Relaxed structures from a DFT study of the reaction O-Hf(OMe)3* + H2O → O-Hf(OH)(OMe)2* + MeOH (co-reactant's ligand exchange; following O-H* + Hf(OMe)4 → O-Hf(OMe)3* + MeOH; the grafted Hf is bonded to two O of the surface) on hydroxylated monoclinic HfO2(-111), with 2.3 terminal OH and 2.3 bridging OH per nm²

They can include metastable forms and reference structures, such as a clean host or a free molecule. Learned potentials proposed many of the starting structures, and made any amorphous part.

A slab (C3H22Hf37O82), relaxed in r2SCAN+rVV10 with the first 45 atoms held:
144
Lattice="11.8704 0 0 -4.9449 11.0328 0 0 0 32.5" pbc="T T F"
H 5.751 0.775 6.004
H 0.148 4.439 6
H 6.411 8.122 6.001
O 6.536 0.742 6.556
O 0.933 4.409 6.553
O 7.196 8.091 6.554
H 7.313 2.317 6.789
H 1.708 5.995 6.787
H -3.897 9.674 6.787
O 7.827 3.063 7.194
O 2.221 6.74 7.193
O -3.384 10.418 7.194
O 10.59 0.437 7.717
O 4.985 4.115 7.717
O -0.62 7.793 7.717
O 4.18 0.523 7.891
O -1.425 4.201 7.891
O 4.84 7.878 7.891
O 1.743 1.992 8.309
Hf 9.5 2.307 8.263
O 8.008 5.67 8.308
Hf 3.895 5.984 8.263
O 2.403 9.348 8.307
Hf -1.71 9.662 8.263
Hf 6.26 0.164 8.485
O 8.253 0.694 8.528
Hf 3.756 2.563 8.468
Hf 0.655 3.841 8.484
O 2.648 4.372 8.528
Hf -1.849 6.241 8.467
Hf 6.92 7.519 8.484
O -2.957 8.05 8.527
Hf 4.416 9.918 8.467
Hf 0.508 0.409 8.787
Hf 6.774 4.087 8.787
Hf 1.168 7.764 8.787
O 5.817 2.116 9.188
O 0.213 5.793 9.187
O 6.478 9.47 9.187
O -0.556 2.245 9.378
O 5.71 5.923 9.378
O 0.104 9.6 9.378
O 8.502 3.201 9.728
O 2.897 6.879 9.728
O -2.708 10.556 9.728
O 3.694 2.759 10.431
O -1.909 6.459 10.441
O 4.366 10.118 10.432
O 6.608 0.143 10.785
O 1.005 3.825 10.789
O 7.286 7.503 10.802
O 0.209 0.294 10.941
O 6.474 3.981 10.938
O 0.865 7.663 10.946
Hf 5.487 1.973 11.288
Hf -0.13 5.668 11.314
Hf 6.165 9.326 11.295
Hf -0.267 2.275 11.533
Hf 6 5.963 11.538
O 4.223 0.413 11.633
O -1.386 4.083 11.604
O 4.887 7.771 11.608
Hf 0.39 9.638 11.59
O 9.625 1.673 11.664
Hf 8.51 3.487 11.744
O 4.019 5.364 11.665
Hf 2.903 7.174 11.741
O -1.579 9.034 11.702
Hf -2.693 10.839 11.757
Hf 8.362 0.115 11.97
Hf 2.751 3.81 11.97
Hf -2.823 7.462 12.031
O 2.438 9.155 12.347
O 1.78 1.784 12.358
O 8.036 5.47 12.366
O 7.221 1.937 12.496
O 1.626 5.643 12.501
O -3.964 9.304 12.522
O 4.558 3.023 12.829
O 5.213 10.35 12.844
O -1.068 6.639 12.883
O -0.273 2.538 13.56
O 5.976 6.224 13.572
O 0.386 9.899 13.625
O 8.792 3.459 13.872
O 3.208 7.202 13.907
O -2.387 10.881 13.982
O 2.421 3.702 14.052
O 3.1 11.025 14.074
O -3.16 7.337 14.158
Hf 1.473 1.695 14.492
Hf 7.729 5.339 14.482
Hf 2.124 9.036 14.475
O 5.597 1.428 14.783
Hf 7.594 1.927 14.779
Hf 4.498 3.269 14.778
O 0.006 5.049 14.813
Hf 1.988 5.619 14.806
O 6.267 8.754 14.768
Hf -3.637 9.297 14.836
Hf 5.152 10.566 14.801
Hf -1.111 6.812 14.938
O 0.232 0.11 14.986
Hf -1.273 3.426 15.024
O 6.517 3.782 15.004
Hf 5.001 7.158 15.031
O 0.927 7.451 15.033
Hf -0.617 10.929 15.145
O 9.664 1.561 15.426
O 4.063 5.271 15.423
O -1.452 8.903 15.449
O 3.257 1.79 15.513
O 9.485 5.187 15.492
O 3.931 9.014 15.562
O 0.425 2.701 16.102
O 6.694 6.394 16.106
O 1.23 10.118 16.095
H 0.941 3.451 16.488
H 7.214 7.112 16.518
H 1.738 10.907 16.453
O 7.332 1.356 16.74
O 1.746 5.062 16.767
O -3.688 8.852 16.78
O -1.304 6.883 17.137
H 8.153 1.302 17.237
H 2.581 4.985 17.237
O -1.258 10.778 17.208
H 0.833 9.276 17.343
Hf -1.887 8.824 17.583
H -0.543 5.084 17.801
H 0.696 7.829 17.918
H 4.976 1.145 18.038
H -2.312 5.289 18
C -1.342 5.789 18.048
H 3.241 1.565 18.078
O 0.393 8.733 18.07
C 3.964 0.755 18.183
H -1.176 6.152 19.067
H 3.893 0.324 19.184
O -2.304 8.768 19.458
C -2.691 8.738 20.795
H -3.723 9.087 20.908
H -2.629 7.719 21.192
H -2.041 9.378 21.401

A slab (C3H22Hf37O82), relaxed in r2SCAN+rVV10 with the first 45 atoms held:
144
Lattice="11.8704 0 0 -4.9449 11.0328 0 0 0 32.5" pbc="T T F"
H 5.751 0.775 6.004
H 0.148 4.439 6
H 6.411 8.122 6.001
O 6.536 0.742 6.556
O 0.933 4.409 6.553
O 7.196 8.091 6.554
H 7.313 2.317 6.789
H 1.708 5.995 6.787
H -3.897 9.674 6.787
O 7.827 3.063 7.194
O 2.221 6.74 7.193
O -3.384 10.418 7.194
O 10.59 0.437 7.717
O 4.985 4.115 7.717
O -0.62 7.793 7.717
O 4.18 0.523 7.891
O -1.425 4.201 7.891
O 4.84 7.878 7.891
O 1.743 1.992 8.309
Hf 9.5 2.307 8.263
O 8.008 5.67 8.308
Hf 3.895 5.984 8.263
O 2.403 9.348 8.307
Hf -1.71 9.662 8.263
Hf 6.26 0.164 8.485
O 8.253 0.694 8.528
Hf 3.756 2.563 8.468
Hf 0.655 3.841 8.484
O 2.648 4.372 8.528
Hf -1.849 6.241 8.467
Hf 6.92 7.519 8.484
O -2.957 8.05 8.527
Hf 4.416 9.918 8.467
Hf 0.508 0.409 8.787
Hf 6.774 4.087 8.787
Hf 1.168 7.764 8.787
O 5.817 2.116 9.188
O 0.213 5.793 9.187
O 6.478 9.47 9.187
O -0.556 2.245 9.378
O 5.71 5.923 9.378
O 0.104 9.6 9.378
O 8.502 3.201 9.728
O 2.897 6.879 9.728
O -2.708 10.556 9.728
O 3.695 2.757 10.43
O -1.91 6.46 10.44
O 4.364 10.117 10.433
O 6.608 0.143 10.786
O 1.004 3.826 10.788
O 7.287 7.503 10.802
O 0.207 0.293 10.941
O 6.475 3.981 10.938
O 0.865 7.664 10.945
Hf 5.489 1.973 11.287
Hf -0.131 5.669 11.314
Hf 6.164 9.327 11.295
Hf -0.268 2.275 11.532
Hf 6.002 5.963 11.54
O 4.223 0.414 11.634
O -1.387 4.083 11.601
O 4.888 7.771 11.61
Hf 0.39 9.638 11.591
O 9.623 1.673 11.665
Hf 8.511 3.488 11.746
O 4.02 5.366 11.665
Hf 2.903 7.177 11.742
O -1.58 9.034 11.704
Hf -2.694 10.84 11.756
Hf 8.361 0.114 11.973
Hf 2.752 3.811 11.962
Hf -2.822 7.46 12.033
O 1.776 1.786 12.351
O 8.038 5.469 12.368
O 2.435 9.155 12.352
O 7.222 1.937 12.501
O 1.627 5.645 12.499
O -3.965 9.303 12.525
O 4.562 3.023 12.825
O 5.21 10.35 12.846
O -1.069 6.637 12.882
O -0.278 2.539 13.56
O 5.981 6.223 13.574
O 0.387 9.905 13.627
O 8.795 3.463 13.878
O 3.211 7.204 13.907
O 2.42 3.703 14.037
O -2.393 10.885 13.975
O 3.096 11.023 14.079
O -3.158 7.336 14.161
Hf 1.467 1.699 14.486
Hf 7.735 5.339 14.489
Hf 2.118 9.032 14.484
O 5.599 1.427 14.79
Hf 7.594 1.926 14.783
Hf 4.501 3.275 14.771
O 0.004 5.048 14.811
Hf 1.987 5.613 14.796
O 6.264 8.754 14.764
Hf -3.642 9.299 14.829
Hf 5.148 10.566 14.802
Hf -1.107 6.814 14.941
O 0.23 0.109 14.985
Hf -1.273 3.427 15.032
O 6.52 3.781 15.009
Hf 5 7.157 15.029
O 0.924 7.443 15.011
Hf -0.625 10.934 15.135
O 9.66 1.56 15.433
O 4.069 5.272 15.414
O -1.463 8.916 15.445
O 3.256 1.8 15.495
O 9.488 5.19 15.515
O 3.929 9.016 15.566
O 0.425 2.694 16.097
O 6.692 6.394 16.107
O 1.199 10.089 16.12
H 0.953 3.448 16.474
H 7.214 7.113 16.516
H 1.715 10.881 16.457
O 7.332 1.336 16.745
O 1.769 4.958 16.728
O -3.702 8.839 16.781
O -1.251 6.938 17.125
H 8.167 1.284 17.22
H 2.6 4.906 17.208
O -1.34 10.813 17.179
H 0.822 9.286 17.461
Hf -1.903 8.836 17.568
H -0.246 5.279 17.817
H 3.122 1.626 17.968
H 4.841 1.173 18.095
H -2.028 5.262 18.056
C -1.124 5.878 18.069
C 3.812 0.801 18.153
O 0.357 8.865 18.249
H 0.545 9.431 19.002
H -0.985 6.293 19.071
H 3.63 0.396 19.152
O -2.335 8.847 19.453
H 7.79 8.769 20.536
C -2.998 8.853 20.678
H -2.795 9.782 21.224
H -2.666 8.015 21.3

A slab (C3H22Hf37O82), relaxed in r2SCAN+rVV10 with the first 45 atoms held:
144
Lattice="11.8704 0 0 -4.9449 11.0328 0 0 0 32.5" pbc="T T F"
H 5.751 0.775 6.004
H 0.148 4.439 6
H 6.411 8.122 6.001
O 6.536 0.742 6.556
O 0.933 4.409 6.553
O 7.196 8.091 6.554
H 7.313 2.317 6.789
H 1.708 5.995 6.787
H -3.897 9.674 6.787
O 7.827 3.063 7.194
O 2.221 6.74 7.193
O -3.384 10.418 7.194
O 10.59 0.437 7.717
O 4.985 4.115 7.717
O -0.62 7.793 7.717
O 4.18 0.523 7.891
O -1.425 4.201 7.891
O 4.84 7.878 7.891
O 1.743 1.992 8.309
Hf 9.5 2.307 8.263
O 8.008 5.67 8.308
Hf 3.895 5.984 8.263
O 2.403 9.348 8.307
Hf -1.71 9.662 8.263
Hf 6.26 0.164 8.485
O 8.253 0.694 8.528
Hf 3.756 2.563 8.468
Hf 0.655 3.841 8.484
O 2.648 4.372 8.528
Hf -1.849 6.241 8.467
Hf 6.92 7.519 8.484
O -2.957 8.05 8.527
Hf 4.416 9.918 8.467
Hf 0.508 0.409 8.787
Hf 6.774 4.087 8.787
Hf 1.168 7.764 8.787
O 5.817 2.116 9.188
O 0.213 5.793 9.187
O 6.478 9.47 9.187
O -0.556 2.245 9.378
O 5.71 5.923 9.378
O 0.104 9.6 9.378
O 8.502 3.201 9.728
O 2.897 6.879 9.728
O -2.708 10.556 9.728
O 3.694 2.765 10.433
O -1.908 6.457 10.439
O 4.366 10.122 10.432
O 6.608 0.146 10.785
O 1.007 3.823 10.791
O 7.287 7.503 10.8
O 0.21 0.295 10.94
O 6.472 3.981 10.938
O 0.864 7.663 10.946
Hf 5.485 1.976 11.289
Hf -0.126 5.666 11.312
Hf 6.164 9.326 11.295
Hf -0.266 2.274 11.532
Hf 5.999 5.964 11.539
O 4.222 0.413 11.627
O -1.384 4.082 11.603
O 4.885 7.772 11.6
Hf 0.392 9.639 11.589
O 9.626 1.674 11.665
Hf 8.51 3.488 11.743
O 4.02 5.365 11.673
Hf 2.902 7.175 11.743
O -1.578 9.031 11.703
Hf -2.692 10.836 11.756
Hf 8.362 0.117 11.97
Hf 2.75 3.811 11.979
Hf -2.825 7.46 12.027
O 2.439 9.158 12.344
O 1.782 1.782 12.357
O 8.036 5.469 12.363
O 7.222 1.94 12.497
O 1.627 5.644 12.502
O -3.965 9.303 12.521
O 4.551 3.018 12.834
O 5.214 10.349 12.845
O -1.07 6.628 12.88
O -0.269 2.536 13.561
O 5.988 6.247 13.57
O 0.391 9.912 13.622
O 8.799 3.462 13.872
O 3.214 7.217 13.908
O -2.385 10.874 13.979
O 2.406 3.697 14.066
O 3.104 11.029 14.074
O -3.156 7.339 14.151
Hf 1.48 1.686 14.484
Hf 7.728 5.343 14.48
Hf 2.127 9.041 14.472
O 5.603 1.425 14.791
Hf 7.596 1.929 14.78
Hf 4.496 3.268 14.785
O 0.011 5.045 14.84
Hf 2.011 5.63 14.819
O 6.27 8.756 14.772
Hf -3.636 9.291 14.835
Hf 5.155 10.568 14.802
Hf -1.106 6.813 14.923
O 0.237 0.107 14.991
Hf -1.274 3.429 15.015
O 6.521 3.782 14.995
Hf 5.002 7.158 15.038
O 0.919 7.458 14.993
Hf -0.614 10.929 15.144
O 9.67 1.566 15.429
O 4.076 5.258 15.366
O -1.441 8.897 15.449
O 3.256 1.78 15.511
O 9.484 5.197 15.492
O 3.936 9.021 15.562
O 0.429 2.686 16.113
O 6.698 6.392 16.106
O 1.23 10.117 16.101
H 0.976 3.389 16.51
H 7.216 7.115 16.514
H 1.741 10.908 16.452
O 7.34 1.353 16.74
O 1.838 5.307 16.814
O -3.674 8.816 16.776
H 8.163 1.299 17.234
H 0.972 5.528 17.168
O -1.246 6.864 17.158
O -1.273 10.776 17.205
H 0.834 9.318 17.361
Hf -1.872 8.817 17.578
H -0.966 4.904 17.781
H 4.952 1.15 18.036
H 9.278 5.546 18.046
H 3.217 1.565 18.07
C -1.53 5.802 18.06
H 0.777 7.929 18.086
O 0.39 8.81 18.115
C 3.941 0.756 18.18
H -1.237 6.089 19.074
H 3.87 0.326 19.182
O -2.32 8.726 19.445
C -2.798 8.665 20.752
H -3.844 8.983 20.796
H -2.734 7.642 21.137
H -2.209 9.313 21.409

A slab (C3H22Hf37O82), relaxed in r2SCAN+rVV10 with the first 45 atoms held:
144
Lattice="11.8704 0 0 -4.9449 11.0328 0 0 0 32.5" pbc="T T F"
H 5.751 0.775 6.004
H 0.148 4.439 6
H 6.411 8.122 6.001
O 6.536 0.742 6.556
O 0.933 4.409 6.553
O 7.196 8.091 6.554
H 7.313 2.317 6.789
H 1.708 5.995 6.787
H -3.897 9.674 6.787
O 7.827 3.063 7.194
O 2.221 6.74 7.193
O -3.384 10.418 7.194
O 10.59 0.437 7.717
O 4.985 4.115 7.717
O -0.62 7.793 7.717
O 4.18 0.523 7.891
O -1.425 4.201 7.891
O 4.84 7.878 7.891
O 1.743 1.992 8.309
Hf 9.5 2.307 8.263
O 8.008 5.67 8.308
Hf 3.895 5.984 8.263
O 2.403 9.348 8.307
Hf -1.71 9.662 8.263
Hf 6.26 0.164 8.485
O 8.253 0.694 8.528
Hf 3.756 2.563 8.468
Hf 0.655 3.841 8.484
O 2.648 4.372 8.528
Hf -1.849 6.241 8.467
Hf 6.92 7.519 8.484
O -2.957 8.05 8.527
Hf 4.416 9.918 8.467
Hf 0.508 0.409 8.787
Hf 6.774 4.087 8.787
Hf 1.168 7.764 8.787
O 5.817 2.116 9.188
O 0.213 5.793 9.187
O 6.478 9.47 9.187
O -0.556 2.245 9.378
O 5.71 5.923 9.378
O 0.104 9.6 9.378
O 8.502 3.201 9.728
O 2.897 6.879 9.728
O -2.708 10.556 9.728
O 3.696 2.768 10.433
O -1.902 6.459 10.438
O 4.365 10.127 10.432
O 6.606 0.148 10.792
O 1.015 3.825 10.795
O 7.287 7.511 10.796
O 0.208 0.293 10.942
O 6.472 3.982 10.94
O 0.865 7.66 10.949
Hf 5.477 1.986 11.308
Hf -0.119 5.661 11.311
Hf 6.158 9.329 11.292
Hf -0.264 2.279 11.534
Hf 6 5.966 11.534
O 4.217 0.41 11.618
O -1.382 4.083 11.586
O 4.879 7.775 11.583
Hf 0.389 9.642 11.588
O 9.627 1.673 11.666
Hf 8.516 3.489 11.738
O 4.026 5.366 11.687
Hf 2.901 7.179 11.743
O -1.583 9.033 11.702
Hf -2.692 10.844 11.757
Hf 8.358 0.116 11.97
Hf 2.773 3.796 11.992
Hf -2.82 7.46 12.016
O 8.046 5.474 12.344
O 2.43 9.162 12.348
O 1.771 1.786 12.358
O 7.231 1.944 12.501
O 1.632 5.635 12.514
O -3.974 9.303 12.532
O 4.537 2.978 12.859
O -1.07 6.627 12.879
O 5.202 10.343 12.85
O -0.285 2.542 13.567
O 6.015 6.3 13.552
O 0.376 9.915 13.625
O 8.838 3.485 13.866
O 3.211 7.223 13.896
O -2.397 10.873 13.962
O 8.034 0.007 14.083
O 2.421 3.689 14.08
O -3.156 7.342 14.144
Hf 7.75 5.359 14.449
Hf 1.466 1.688 14.489
Hf 2.109 9.043 14.485
Hf 7.599 1.958 14.744
O 5.609 1.43 14.838
O 6.518 3.813 14.791
O 0.003 5.047 14.823
Hf 1.991 5.619 14.789
O 6.259 8.767 14.782
Hf -3.655 9.304 14.784
Hf 5.136 10.577 14.807
Hf 4.476 3.267 14.874
Hf -1.098 6.813 14.924
O 0.222 0.11 14.986
Hf -1.267 3.433 15.043
Hf 4.99 7.175 15.005
O 0.917 7.44 14.969
Hf -0.609 10.933 15.154
O 9.629 1.564 15.444
O 4.067 5.311 15.389
O -1.506 8.916 15.434
O 3.231 1.731 15.517
O 9.486 5.218 15.539
O 3.92 9.03 15.563
O 0.42 2.686 16.107
O 6.654 6.339 16.116
O 1.172 10.055 16.096
H 0.955 3.436 16.479
H 7.172 7.052 16.537
H 1.665 10.725 16.594
O 1.788 4.956 16.724
O 7.274 1.779 16.802
O -3.756 8.823 16.779
H 5.987 2.759 17.129
O 5.182 3.362 17.079
H 5.546 4.26 17.098
H 2.619 4.872 17.2
O -1.104 7.01 17.151
O -1.234 10.729 17.25
H 8.078 1.789 17.328
Hf -1.979 8.828 17.505
H 3.341 1.607 17.941
H -0.115 5.353 17.869
H -1.902 5.301 18.007
C -1.013 5.932 18.087
C 3.86 0.702 18.256
H 4.921 0.927 18.392
H -0.948 6.331 19.101
H 3.446 0.338 19.198
O -2.084 8.766 19.436
C -2.141 8.718 20.827
H -1.683 7.797 21.203
H -3.179 8.751 21.172
H -1.606 9.566 21.267

A slab (C3H20Hf37O81), relaxed in r2SCAN+rVV10 with the first 45 atoms held:
141
Lattice="11.8704 0 0 -4.9449 11.0328 0 0 0 32.5" pbc="T T F"
H 5.751 0.775 6.004
H 0.148 4.439 6
H 6.411 8.122 6.001
O 6.536 0.742 6.556
O 0.933 4.409 6.553
O 7.196 8.091 6.554
H 7.313 2.317 6.789
H 1.708 5.995 6.787
H -3.897 9.674 6.787
O 7.827 3.063 7.194
O 2.221 6.74 7.193
O -3.384 10.418 7.194
O 10.59 0.437 7.717
O 4.985 4.115 7.717
O -0.62 7.793 7.717
O 4.18 0.523 7.891
O -1.425 4.201 7.891
O 4.84 7.878 7.891
O 1.743 1.992 8.309
Hf 9.5 2.307 8.263
O 8.008 5.67 8.308
Hf 3.895 5.984 8.263
O 2.403 9.348 8.307
Hf -1.71 9.662 8.263
Hf 6.26 0.164 8.485
O 8.253 0.694 8.528
Hf 3.756 2.563 8.468
Hf 0.655 3.841 8.484
O 2.648 4.372 8.528
Hf -1.849 6.241 8.467
Hf 6.92 7.519 8.484
O -2.957 8.05 8.527
Hf 4.416 9.918 8.467
Hf 0.508 0.409 8.787
Hf 6.774 4.087 8.787
Hf 1.168 7.764 8.787
O 5.817 2.116 9.188
O 0.213 5.793 9.187
O 6.478 9.47 9.187
O -0.556 2.245 9.378
O 5.71 5.923 9.378
O 0.104 9.6 9.378
O 8.502 3.201 9.728
O 2.897 6.879 9.728
O -2.708 10.556 9.728
O 3.696 2.759 10.43
O -1.909 6.455 10.439
O 4.364 10.119 10.433
O 6.608 0.144 10.786
O 1.005 3.825 10.786
O 7.286 7.506 10.804
O 0.209 0.293 10.941
O 6.474 3.981 10.937
O 0.863 7.661 10.946
Hf 5.492 1.974 11.288
Hf -0.128 5.664 11.311
Hf 6.158 9.329 11.294
Hf -0.268 2.275 11.535
Hf 6 5.961 11.541
O 4.222 0.414 11.625
O -1.385 4.082 11.604
O 4.886 7.771 11.608
Hf 0.39 9.636 11.588
O 9.625 1.674 11.668
Hf 8.511 3.486 11.747
O 4.02 5.366 11.667
Hf 2.902 7.18 11.745
O -1.584 9.032 11.701
Hf -2.689 10.845 11.755
Hf 8.358 0.117 11.976
Hf 2.754 3.808 11.963
Hf -2.822 7.454 12.025
O 1.776 1.788 12.35
O 8.039 5.466 12.367
O 2.432 9.158 12.351
O 7.225 1.942 12.498
O 1.628 5.639 12.498
O -3.967 9.305 12.531
O 4.558 3.019 12.828
O 5.209 10.353 12.843
O -1.07 6.633 12.878
O -0.276 2.539 13.564
O 5.985 6.221 13.573
O 0.373 9.901 13.618
O 8.798 3.475 13.892
O 3.213 7.199 13.905
O 2.421 3.693 14.044
O -2.391 10.891 13.969
O -3.164 7.33 14.15
O 3.097 11.03 14.079
Hf 1.474 1.697 14.489
Hf 7.737 5.341 14.492
Hf 2.108 9.038 14.496
O 6.257 8.753 14.748
O 5.601 1.431 14.781
Hf 7.595 1.927 14.804
Hf 4.5 3.268 14.777
O 0.002 5.043 14.809
Hf 1.99 5.61 14.788
Hf -3.656 9.306 14.778
Hf 5.139 10.568 14.802
Hf -1.1 6.81 14.926
O 0.228 0.108 14.976
Hf -1.27 3.427 15.036
O 6.517 3.785 15.005
Hf 4.995 7.156 15.024
O 0.916 7.433 14.971
Hf -0.598 10.929 15.143
O 9.666 1.559 15.433
O 4.067 5.268 15.411
O -1.512 8.92 15.423
O 3.26 1.783 15.519
O 9.494 5.215 15.541
O 3.928 9.015 15.561
O 0.427 2.691 16.102
O 6.684 6.394 16.107
O 1.172 10.064 16.077
H 0.955 3.443 16.479
H 7.195 7.12 16.515
H 1.68 10.787 16.518
O 1.77 4.976 16.727
O 7.331 1.386 16.76
O -3.758 8.851 16.776
H 2.603 4.926 17.202
O -1.12 7.025 17.152
O -1.225 10.752 17.229
H 8.15 1.349 17.261
Hf -1.977 8.854 17.499
H -0.161 5.348 17.865
H -1.947 5.343 18.036
H 5.029 1.094 18.056
H 3.306 1.563 18.062
C -1.041 5.951 18.094
C 4.005 0.735 18.195
H -0.943 6.357 19.104
H 3.902 0.321 19.199
O -2.069 8.814 19.428
C -2.13 8.768 20.82
H -1.687 7.84 21.196
H -3.168 8.818 21.162
H -1.581 9.608 21.26

A slab (C2H18Hf37O81), relaxed in r2SCAN+rVV10 with the first 45 atoms held:
138
Lattice="11.8704 0 0 -4.9449 11.0328 0 0 0 32.5" pbc="T T F"
H 5.751 0.775 6.004
H 0.148 4.439 6
H 6.411 8.122 6.001
O 6.536 0.742 6.556
O 0.933 4.409 6.553
O 7.196 8.091 6.554
H 7.313 2.317 6.789
H 1.708 5.995 6.787
H -3.897 9.674 6.787
O 7.827 3.063 7.194
O 2.221 6.74 7.193
O -3.384 10.418 7.194
O 10.59 0.437 7.717
O 4.985 4.115 7.717
O -0.62 7.793 7.717
O 4.18 0.523 7.891
O -1.425 4.201 7.891
O 4.84 7.878 7.891
O 1.743 1.992 8.309
Hf 9.5 2.307 8.263
O 8.008 5.67 8.308
Hf 3.895 5.984 8.263
O 2.403 9.348 8.307
Hf -1.71 9.662 8.263
Hf 6.26 0.164 8.485
O 8.253 0.694 8.528
Hf 3.756 2.563 8.468
Hf 0.655 3.841 8.484
O 2.648 4.372 8.528
Hf -1.849 6.241 8.467
Hf 6.92 7.519 8.484
O -2.957 8.05 8.527
Hf 4.416 9.918 8.467
Hf 0.508 0.409 8.787
Hf 6.774 4.087 8.787
Hf 1.168 7.764 8.787
O 5.817 2.116 9.188
O 0.213 5.793 9.187
O 6.478 9.47 9.187
O -0.556 2.245 9.378
O 5.71 5.923 9.378
O 0.104 9.6 9.378
O 8.502 3.201 9.728
O 2.897 6.879 9.728
O -2.708 10.556 9.728
O 3.696 2.759 10.43
O -1.91 6.454 10.439
O 4.364 10.12 10.433
O 6.608 0.144 10.785
O 1.005 3.825 10.786
O 7.286 7.507 10.805
O 0.209 0.292 10.941
O 6.473 3.981 10.937
O 0.863 7.66 10.945
Hf 5.492 1.975 11.289
Hf -0.128 5.664 11.311
Hf 6.158 9.33 11.295
Hf -0.268 2.275 11.536
Hf 6.001 5.962 11.541
O 4.222 0.414 11.625
O -1.385 4.082 11.605
O 4.887 7.771 11.608
Hf 0.39 9.635 11.585
O 9.625 1.673 11.668
Hf 8.511 3.486 11.747
O 4.021 5.366 11.666
Hf 2.902 7.179 11.745
O -1.585 9.033 11.701
Hf -2.689 10.846 11.753
Hf 8.357 0.116 11.977
Hf 2.754 3.809 11.963
Hf -2.822 7.454 12.025
O 1.775 1.789 12.35
O 8.038 5.465 12.366
O 2.433 9.157 12.351
O 7.226 1.942 12.495
O 1.628 5.638 12.499
O -3.966 9.308 12.534
O 4.556 3.02 12.829
O 5.209 10.351 12.846
O -1.07 6.634 12.878
O -0.275 2.539 13.566
O 5.986 6.224 13.574
O 0.375 9.898 13.613
O 8.797 3.475 13.893
O 3.214 7.2 13.905
O 2.422 3.69 14.044
O -2.389 10.898 13.97
O -3.167 7.329 14.149
O 3.094 11.028 14.08
Hf 1.473 1.702 14.49
Hf 7.737 5.34 14.492
Hf 2.108 9.036 14.496
O 5.594 1.43 14.763
Hf 7.591 1.925 14.805
Hf 4.498 3.269 14.78
O 0.002 5.04 14.805
Hf 1.988 5.61 14.788
O 6.259 8.755 14.754
Hf -3.653 9.306 14.774
Hf 5.139 10.569 14.805
Hf -1.101 6.811 14.928
O 0.231 0.109 14.978
Hf -1.273 3.427 15.037
O 6.514 3.785 15.003
Hf 4.995 7.157 15.025
O 0.917 7.43 14.966
Hf -0.595 10.929 15.13
O 9.666 1.558 15.431
O 4.066 5.269 15.409
O -1.505 8.909 15.415
O 3.254 1.792 15.546
O 9.493 5.215 15.544
O 3.927 9.016 15.562
O 0.425 2.692 16.104
O 6.683 6.391 16.108
O 1.144 10.048 16.081
H 0.953 3.446 16.479
H 7.195 7.113 16.52
H 1.636 10.769 16.542
O 7.32 1.377 16.748
O 1.765 4.975 16.725
O -3.75 8.86 16.777
O -1.118 7.036 17.148
H 2.595 4.926 17.206
O -1.269 10.793 17.206
H 8.126 1.344 17.269
H 3.334 0.592 17.545
Hf -1.976 8.868 17.499
H -0.206 5.318 17.826
H -1.981 5.397 18.081
C -1.046 5.962 18.092
H -0.879 6.366 19.092
O -2.128 8.755 19.418
C -2.23 8.62 20.801
H -1.875 7.635 21.121
H -3.271 8.73 21.122
H -1.629 9.381 21.308
